Relaxed point defects in TiTaMo4 (Cmmm)

Each is one defect in a periodic cell, named by the atoms that it adds and removes. Nearby atoms may have rearranged, and its site needn't be the most stable one. Unless it was free, the lattice is the bulk crystal's, which may come from another functional.

One Ti vacancy (Mo32Ta8Ti7), relaxed in r2SCAN:
47
Lattice="4.4673 0 8.9361 2.2337 -4.8093 -13.4042 4.4673 0 -26.8083" pbc="T T T"
Mo 6.704 -3.168 -33.508
Ti 6.71 -4.802 -31.292
Mo 6.678 -3.135 -29.06
Ta 8.931 -4.808 -29.034
Ti 6.698 -4.801 -26.821
Mo 8.938 -3.157 -26.815
Mo 6.668 -1.642 -26.823
Mo 6.698 -3.171 -24.583
Mo 4.476 -1.635 -24.597
Mo 4.47 -3.16 -22.336
Mo 8.931 -3.121 -22.312
Mo 6.698 -1.672 -22.343
Ti 4.478 -0.009 -22.339
Ta 8.94 -4.797 -20.109
Mo 6.732 -3.132 -20.109
Mo 4.487 -1.65 -20.1
Ta 6.76 -0.038 -20.115
Ti 6.701 -4.794 -17.87
Mo 4.459 -3.162 -17.87
Mo 8.937 -3.129 -17.909
Mo 6.737 -1.64 -17.878
Mo 4.481 -1.647 -15.651
Mo 6.706 -3.162 -15.644
Mo 4.452 -3.172 -13.416
Mo 6.707 -1.665 -13.409
Mo 2.237 -1.637 -13.407
Mo 2.238 -3.176 -11.183
Mo 6.699 -3.163 -11.175
Mo 4.466 -1.656 -11.175
Ta 2.23 -0.002 -11.169
Ta 6.707 -0.008 -11.173
Mo 4.479 -3.164 -8.923
Mo 2.236 -1.665 -8.931
Mo 6.702 -1.653 -8.943
Ti 4.473 0 -8.929
Mo 6.704 -3.135 -6.685
Mo 4.464 -1.65 -6.697
Ta 2.224 -0.002 -6.704
Mo 4.489 -3.168 -4.472
Mo 2.235 -1.665 -4.477
Ta 2.184 -0.036 -2.255
Mo 4.455 -1.646 -2.237
Mo 0.007 -0.005 -0.025
Ti 4.454 -0.009 -0.006
Mo 4.457 -1.654 2.229
Ta 2.248 -0.003 2.243
Ti 4.465 -0.033 4.51

One Ta vacancy (Mo32Ta7Ti8), relaxed in r2SCAN:
47
Lattice="4.4673 0 8.9361 2.2337 -4.8093 -13.4042 4.4673 0 -26.8083" pbc="T T T"
Mo 6.704 -3.156 -33.513
Mo 6.705 -3.159 -29.041
Mo 4.479 -3.137 -26.798
Mo 8.931 -3.137 -26.805
Mo 6.7 -1.651 -26.773
Mo 6.701 -3.148 -24.574
Mo 4.525 -1.621 -24.57
Mo 8.923 -3.137 -22.351
Mo 6.702 -1.651 -22.376
Mo 4.471 -3.137 -22.344
Ti 4.455 0 -22.31
Mo 6.697 -3.159 -20.108
Mo 4.471 -1.653 -20.109
Mo 8.935 -1.651 -20.106
Ta 6.697 0 -20.127
Mo 4.458 -3.144 -17.878
Mo 6.71 -1.665 -17.867
Ti 4.468 0 -17.864
Mo 6.698 -3.156 -15.636
Mo 4.472 -1.651 -15.637
Ta 6.736 0 -15.634
Mo 4.466 -3.159 -13.368
Mo 2.245 -1.672 -13.394
Mo 6.697 -1.672 -13.401
Ti 4.47 0 -13.408
Mo 2.291 -3.189 -11.165
Mo 6.643 -3.189 -11.175
Mo 4.467 -1.662 -11.17
Ta 2.23 0 -11.169
Ta 6.704 0 -11.171
Mo 4.469 -3.159 -8.972
Mo 2.238 -1.672 -8.939
Mo 6.689 -1.672 -8.947
Ti 4.465 0 -8.933
Mo 6.701 -3.158 -6.702
Mo 4.463 -1.651 -6.703
Ta 2.199 0 -6.706
Ta 6.701 0 -6.702
Mo 4.476 -3.144 -4.463
Mo 2.224 -1.665 -4.474
Ti 4.466 0 -4.476
Mo 4.464 -1.653 -2.232
Ta 2.237 0 -2.214
Ti 4.48 0 -0.03
Mo 4.41 -1.621 2.229
Ti 4.477 0 4.486
Ti 4.458 0 8.918

One Mo vacancy (Mo31Ta8Ti8), relaxed in r2SCAN:
47
Lattice="4.4673 0 8.9361 2.2337 -4.8093 -13.4042 4.4673 0 -26.8083" pbc="T T T"
Ti 6.708 -4.785 -35.792
Ta 8.935 -4.807 -33.51
Mo 6.707 -3.158 -33.519
Ti 6.713 -4.803 -31.272
Ta 8.992 -4.781 -29.04
Mo 6.713 -3.165 -29.04
Mo 8.936 -3.147 -26.806
Mo 6.692 -1.657 -26.804
Mo 6.71 -3.171 -24.58
Mo 4.467 -1.708 -24.574
Mo 6.693 -1.651 -22.353
Mo 4.469 -3.161 -22.336
Mo 8.937 -3.142 -22.344
Ta 4.463 -4.805 -20.108
Ta 8.939 -4.805 -20.105
Mo 6.701 -3.155 -20.106
Mo 4.469 -1.647 -20.108
Mo 8.933 -1.647 -20.104
Mo 8.933 -3.161 -17.877
Mo 4.465 -3.142 -17.868
Mo 6.709 -1.651 -17.859
Mo 6.692 -3.171 -15.633
Mo 4.467 -1.645 -15.635
Ti 2.227 -4.785 -13.357
Mo 4.466 -3.147 -13.407
Mo 2.231 -1.698 -13.372
Mo 6.71 -1.657 -13.408
Ti 4.469 -0.013 -13.412
Ta 4.41 -4.781 -11.173
Mo 6.689 -3.165 -11.173
Mo 4.439 -1.687 -11.176
Ta 2.234 -0.025 -11.17
Ta 6.712 -0.001 -11.174
Mo 2.236 -1.698 -8.968
Ti 6.689 -4.803 -8.94
Mo 4.468 -3.142 -8.938
Mo 6.699 -1.654 -8.943
Ti 4.463 -0.005 -8.946
Mo 6.695 -3.158 -6.694
Mo 4.467 -1.638 -6.702
Mo 4.467 -3.142 -4.466
Mo 2.236 -1.654 -4.462
Ti 4.471 -0.005 -4.459
Mo 4.495 -1.687 -2.228
Ta 2.222 -0.001 -2.23
Ti 4.466 -0.013 0.008
Mo 4.468 -1.645 2.23
